Relaxed structures from a DFT study of a recoiling Al atom in Al2O3; corundum structure, bonded to 6 O, 190-atom cell at 0 K, towards that neighbour, 3° from pointing at a bonded neighbour, 115° from the c axis, on a line that passes 0.1 Å from the O atom 1.9 Å ahead

They can include metastable forms, forms that only their symmetry keeps from distorting, and reference structures, such as a clean host or a free molecule. Many lattices were held, and may come from another functional. Learned potentials proposed many of the starting structures, and made any amorphous part.

A supercell after a recoil (76 Al and 114 O atoms), relaxed in r2SCAN:
190
Lattice="11.8813 -1.3719 -4.3244 -7.1288 -9.6036 -4.3244 -4.7525 10.9755 -4.3244" pbc="T T T"
Al 0.048 -0.116 -11.114
Al 0.054 -2.854 -10.628
Al -2.326 1.263 -10.624
Al 2.385 1.31 -10.558
O 3.155 -5.497 -9.782
O 0.969 -4.228 -9.787
O -1.591 -2.963 -9.785
O 3.155 -2.975 -9.782
O -3.969 -1.373 -9.787
O 0.786 -1.366 -9.792
O -6.167 -0.108 -9.777
O -1.405 -0.11 -9.787
O 3.354 -0.099 -9.818
O -3.971 1.151 -9.785
O 0.763 1.164 -9.768
O -1.598 2.746 -9.784
O 0.966 4.026 -9.78
O 3.109 2.827 -9.692
Al 2.434 -1.479 -8.953
Al 2.479 6.674 -9.003
Al 0.056 -5.597 -8.943
Al 4.798 -5.608 -8.941
Al -7.079 -1.504 -8.945
Al -2.323 -1.484 -8.947
Al -4.696 2.637 -8.949
Al 0.035 2.648 -8.928
Al 4.808 2.634 -8.929
Al 4.8 -8.343 -8.46
Al -2.321 -4.228 -8.46
Al 2.429 -4.224 -8.465
Al -9.458 -0.136 -8.473
Al -4.696 -0.119 -8.468
Al 0.047 -0.108 -8.462
Al 4.818 -0.101 -8.453
Al -2.333 4.015 -8.462
Al 4.799 8.124 -8.463
Al 2.413 4.005 -8.421
O -7.891 2.089 -8.088
O 3.886 -9.714 -7.621
O 6.444 -8.465 -7.616
O 1.699 -8.449 -7.62
O 4.075 -6.861 -7.62
O -0.671 -6.848 -7.633
O -3.239 -5.605 -7.613
O 1.513 -5.593 -7.624
O 6.262 -5.593 -7.614
O -5.426 -4.347 -7.617
O -0.674 -4.329 -7.622
O 4.076 -4.335 -7.625
O -7.805 -2.788 -7.617
O -3.048 -2.747 -7.624
O 1.701 -2.739 -7.629
O 6.45 -2.745 -7.626
O -10.377 -1.492 -7.623
O -5.612 -1.501 -7.627
O -0.863 -1.479 -7.628
O 3.888 -1.475 -7.634
O -7.812 -0.318 -7.612
O -3.05 -0.223 -7.626
O 1.703 -0.213 -7.633
O 6.455 -0.228 -7.61
O -10.185 1.377 -7.629
O -5.404 1.358 -7.604
O -0.684 1.372 -7.619
O 4.068 1.376 -7.623
O -3.24 2.637 -7.623
O 1.493 2.635 -7.603
O 6.258 2.64 -7.611
O -5.408 3.913 -7.639
O -0.683 3.9 -7.621
O 4.074 3.91 -7.606
O -3.058 5.493 -7.621
O 1.7 5.481 -7.617
O 6.45 5.484 -7.623
O -0.863 6.745 -7.628
O 3.895 6.745 -7.62
O 1.71 8.005 -7.62
O 6.448 8.01 -7.621
O 4.078 9.605 -7.622
O -7.895 3.191 -7.144
Al -2.31 -6.978 -6.792
Al 2.426 -6.967 -6.78
Al 7.164 -6.963 -6.781
Al -9.458 -2.866 -6.784
Al -4.691 -2.863 -6.785
Al 4.806 -2.851 -6.786
Al 0.055 -2.847 -6.784
Al -7.034 1.141 -6.759
Al -2.33 1.262 -6.783
Al 2.424 1.262 -6.775
Al 7.18 1.261 -6.78
Al -4.717 5.402 -6.783
Al 0.045 5.379 -6.776
Al 4.808 5.381 -6.773
Al 2.428 9.488 -6.787
Al -2.319 -9.713 -6.312
Al -4.693 -5.602 -6.289
Al 0.057 -5.586 -6.304
Al 4.798 -5.587 -6.3
Al -7.082 -1.535 -6.305
Al -2.325 -1.475 -6.307
Al 2.431 -1.484 -6.308
Al 7.182 -1.483 -6.298
Al -4.698 2.636 -6.296
Al 0.045 2.631 -6.292
Al 4.805 2.638 -6.29
Al 9.555 2.628 -6.301
Al -2.33 6.737 -6.303
Al 2.428 6.754 -6.317
Al -7.172 6.771 -6.246
O -1.548 -8.198 -5.517
O 0.975 -6.96 -5.465
O -6.344 -5.717 -5.452
O -1.599 -5.668 -5.46
O 3.156 -5.703 -5.461
O -3.969 -4.109 -5.462
O 0.785 -4.11 -5.465
O 5.544 -4.121 -5.465
O -6.158 -2.873 -5.457
O 3.352 -2.857 -5.473
O -1.402 -2.836 -5.465
O 8.103 -2.846 -5.459
O -3.974 -1.59 -5.467
O 0.784 -1.588 -5.468
O 5.537 -1.596 -5.468
O -6.349 -0.037 -5.457
O -1.594 0 -5.465
O 3.158 -0.002 -5.467
O 7.911 0.001 -5.458
O -3.777 1.258 -5.459
O 0.969 1.26 -5.459
O 5.719 1.26 -5.459
O 10.475 1.26 -5.458
O -1.599 2.526 -5.459
O 3.155 2.525 -5.456
O 7.91 2.524 -5.461
O -3.979 4.12 -5.458
O 0.781 4.108 -5.453
O 5.534 4.117 -5.453
O -6.182 5.378 -5.464
O -1.409 5.367 -5.463
O 3.345 5.38 -5.454
O -3.979 6.638 -5.462
O 0.782 6.629 -5.463
O -6.354 8.24 -5.458
O -1.598 8.204 -5.464
O -3.797 9.478 -5.465
O -3.774 -6.98 -5.424
O -6.303 2.491 -5.402
Al -4.741 -8.398 -4.69
Al -2.324 -4.168 -4.598
Al 2.433 -4.22 -4.622
Al -4.693 -0.114 -4.615
Al 0.05 -0.112 -4.625
Al 4.805 -0.122 -4.623
Al 9.555 -0.111 -4.618
Al -2.332 4.005 -4.618
Al 2.431 4.006 -4.611
Al -4.711 8.116 -4.621
Al -2.284 -6.85 -4.161
Al 0.054 -2.853 -4.141
Al 4.833 -2.868 -4.144
Al -4.707 -2.849 -4.142
Al -2.325 1.263 -4.143
Al 2.425 1.256 -4.141
Al 7.181 1.262 -4.139
Al -4.704 5.376 -4.14
Al 0.054 5.358 -4.138
O -3.077 -5.388 -3.298
O -0.871 -4.206 -3.299
O 1.7 -2.968 -3.308
O -3.064 -2.918 -3.304
O -0.679 -1.371 -3.303
O 4.087 -1.387 -3.32
O -3.242 -0.103 -3.299
O 1.502 -0.12 -3.315
O 6.265 -0.116 -3.305
O 4.073 1.15 -3.3
O -0.681 1.151 -3.303
O -3.057 2.742 -3.299
O 1.705 2.733 -3.285
O -0.868 3.995 -3.295
O -3.058 5.263 -3.299
Al -2.324 -1.469 -2.456
Al 2.432 -1.501 -2.485
Al 0.047 2.627 -2.46
Al 0.045 -0.128 -1.991
O 3.113 -0.279 -1.228
O 0.764 1.36 -1.152
O -1.595 -0.215 -1.137

A supercell after a recoil (76 Al and 114 O atoms), relaxed in r2SCAN:
190
Lattice="11.8813 -1.3719 -4.3244 -7.1288 -9.6036 -4.3244 -4.7525 10.9755 -4.3244" pbc="T T T"
Al 0.033 -0.116 -11.1
Al 0.04 -2.851 -10.619
Al 2.405 1.249 -10.622
Al -2.315 1.268 -10.635
O 3.147 -5.486 -9.791
O 0.962 -4.221 -9.787
O -1.606 -2.96 -9.776
O 3.144 -2.961 -9.778
O -3.976 -1.367 -9.78
O 0.766 -1.374 -9.775
O -6.161 -0.098 -9.773
O -1.414 -0.107 -9.78
O 3.317 -0.119 -9.773
O -3.963 1.148 -9.796
O 0.772 1.152 -9.777
O -1.582 2.743 -9.785
O 3.158 2.757 -9.785
O 0.981 4.016 -9.783
Al -4.644 2.631 -9.008
Al 2.472 6.675 -8.994
Al 0.048 -5.591 -8.942
Al 4.789 -5.593 -8.945
Al -7.074 -1.478 -8.936
Al -2.334 -1.478 -8.937
Al 2.41 -1.485 -8.933
Al 0.047 2.63 -8.937
Al 4.8 2.643 -8.923
Al 4.786 -8.337 -8.469
Al -2.336 -4.22 -8.459
Al 2.42 -4.218 -8.465
Al -9.462 -0.114 -8.461
Al -4.709 -0.106 -8.455
Al 0.042 -0.11 -8.456
Al -2.313 4.021 -8.465
Al 2.417 3.994 -8.452
Al 4.793 8.126 -8.462
Al 4.781 -0.116 -8.434
O -5.008 4.268 -8.091
O 3.88 -9.712 -7.622
O 1.703 -8.451 -7.635
O 6.421 -8.454 -7.616
O -0.685 -6.857 -7.619
O 4.073 -6.854 -7.626
O -3.268 -5.593 -7.63
O 1.506 -5.584 -7.638
O 6.255 -5.594 -7.61
O -5.445 -4.33 -7.617
O -0.686 -4.329 -7.622
O 4.069 -4.331 -7.623
O -7.816 -2.742 -7.619
O -3.064 -2.74 -7.616
O 1.688 -2.744 -7.615
O 6.441 -2.746 -7.617
O -10.379 -1.477 -7.619
O -5.627 -1.479 -7.618
O -0.877 -1.478 -7.615
O 3.873 -1.485 -7.608
O -7.816 -0.22 -7.616
O -3.063 -0.214 -7.617
O 1.687 -0.22 -7.61
O 6.44 -0.231 -7.6
O -10.223 1.355 -7.626
O -5.429 1.385 -7.613
O -0.684 1.374 -7.617
O 4.054 1.375 -7.598
O -8.087 2.588 -7.624
O -3.254 2.634 -7.623
O 1.502 2.63 -7.619
O 6.251 2.635 -7.612
O -0.673 3.901 -7.62
O 4.059 3.902 -7.613
O -2.977 5.539 -7.606
O 1.704 5.479 -7.624
O 6.451 5.501 -7.603
O 3.89 6.746 -7.621
O -0.835 6.773 -7.613
O 1.712 8.013 -7.614
O 6.437 8.015 -7.615
O 4.073 9.605 -7.622
O -5.972 3.731 -7.15
Al 2.434 -6.957 -6.803
Al 7.153 -6.979 -6.783
Al -2.336 -6.949 -6.789
Al -9.465 -2.852 -6.781
Al -4.71 -2.85 -6.776
Al 0.041 -2.851 -6.774
Al 4.797 -2.853 -6.773
Al -7.1 1.253 -6.768
Al -2.332 1.267 -6.783
Al 2.413 1.26 -6.768
Al 7.168 1.259 -6.774
Al 0.055 5.384 -6.78
Al 4.797 5.381 -6.772
Al -4.647 5.493 -6.757
Al 2.428 9.491 -6.782
Al -2.328 -9.703 -6.287
Al -4.722 -5.588 -6.302
Al 0.035 -5.592 -6.302
Al 4.805 -5.585 -6.3
Al -7.09 -1.484 -6.296
Al -2.335 -1.478 -6.295
Al 2.421 -1.481 -6.29
Al 7.175 -1.483 -6.291
Al 0.041 2.638 -6.295
Al 4.79 2.631 -6.285
Al 9.544 2.637 -6.306
Al -2.288 6.774 -6.3
Al 2.425 6.762 -6.313
Al -4.736 2.584 -6.229
Al -7.171 6.762 -6.235
O -3.986 -9.823 -5.461
O -3.829 -6.983 -5.46
O 1.037 -6.977 -5.55
O -6.363 -5.703 -5.458
O -1.665 -5.68 -5.505
O 3.174 -5.692 -5.458
O -3.99 -4.109 -5.457
O 5.544 -4.115 -5.462
O -6.172 -2.853 -5.456
O 3.349 -2.85 -5.457
O 8.095 -2.851 -5.456
O -1.415 -2.846 -5.454
O -3.983 -1.587 -5.456
O 0.773 -1.59 -5.454
O -6.362 -0.013 -5.453
O -1.604 0.005 -5.459
O 7.902 0.003 -5.456
O 0.958 1.266 -5.458
O 10.462 1.267 -5.464
O -1.613 2.532 -5.462
O 7.899 2.529 -5.461
O -4 4.128 -5.489
O 0.774 4.118 -5.459
O 5.523 4.116 -5.454
O -1.405 5.385 -5.453
O 3.336 5.386 -5.459
O 0.782 6.644 -5.456
O -3.952 6.666 -5.452
O -6.357 8.249 -5.451
O -1.589 8.243 -5.453
O -3.791 9.497 -5.461
O -1.602 -8.214 -5.422
O 0.773 -4.123 -5.446
O 5.531 -1.587 -5.448
O 3.148 0.001 -5.446
O -3.792 1.249 -5.442
O 5.713 1.264 -5.449
O -6.384 2.462 -5.363
O 3.143 2.528 -5.448
O -6.175 5.447 -5.391
Al -4.754 -8.37 -4.615
Al -2.336 -4.214 -4.601
Al 2.441 -4.212 -4.612
Al -4.719 -0.121 -4.602
Al 0.042 -0.105 -4.617
Al 4.796 -0.109 -4.605
Al 9.548 -0.108 -4.621
Al -2.343 4.016 -4.627
Al 2.417 4.015 -4.617
Al -4.711 8.136 -4.61
Al -2.462 -6.986 -4.16
Al -4.714 -2.854 -4.136
Al 0.043 -2.845 -4.132
Al 4.836 -2.849 -4.131
Al -2.335 1.261 -4.135
Al 2.42 1.27 -4.13
Al 7.177 1.266 -4.138
Al -4.726 5.392 -4.123
Al 0.041 5.381 -4.138
O -3.104 -5.466 -3.307
O -0.891 -4.188 -3.274
O -3.077 -2.95 -3.291
O 1.702 -2.943 -3.297
O -0.685 -1.361 -3.296
O 4.079 -1.365 -3.29
O -3.25 -0.109 -3.292
O 1.501 -0.099 -3.294
O 6.261 -0.098 -3.282
O -0.69 1.159 -3.3
O 4.07 1.162 -3.283
O -3.074 2.748 -3.306
O 1.681 2.749 -3.296
O -0.883 4.009 -3.299
O -3.07 5.272 -3.304
Al -2.331 -1.479 -2.454
Al 2.426 -1.469 -2.458
Al 0.035 2.639 -2.461
Al 0.038 -0.11 -1.978
O -1.604 -0.211 -1.135
O 0.756 1.373 -1.139
